Relaxed structures from a DFT study of the gas-phase oxidative addition Rh(MeCp) + SiH2Cl2 → RhH(SiHCl2)(MeCp)

They can include metastable forms and fragments. Learned potentials proposed many of the starting structures.

A free molecule (6 C, 2 Cl, 9 H, 1 Rh and 1 Si atoms, singlet), relaxed in ωB97X-D3(BJ):
19
pbc="F F F"
Rh -0.262 0.99 -0.046
C -0.715 -2.334 0.207
H -1.799 -2.156 0.141
H -0.448 -2.429 1.27
H -0.5 -3.295 -0.289
C 0.053 -1.219 -0.441
C -0.292 -0.583 -1.703
H -1.165 -0.827 -2.308
C 0.671 0.393 -1.995
H 0.688 1.05 -2.864
C 1.601 0.434 -0.884
H 2.494 1.055 -0.826
C 1.255 -0.64 0.017
H 1.783 -0.905 0.932
Cl 0.225 1.151 3.635
Si -0.378 2.032 1.875
H -0.534 3.454 2.235
Cl -2.332 1.291 1.343
H -0.347 2.539 -0.302
